Relaxed crystal structures

Sr2MgWO6 (C2/m), relaxed in r2SCAN:
{"group": "C2/m", "cell": {"a": 9.67, "b": 5.584, "c": 5.613, "beta": 125.43}, "sites": [["Sr", "4i", 0.2502, 0, 0.7479], ["Mg", "2a", 0, 0, 0], ["W", "2d", 0, 0.5, 0.5], ["O", "4i", 0.259, 0, 0.2116], ["O", "8j", 0.0246, 0.258, 0.2841]]}
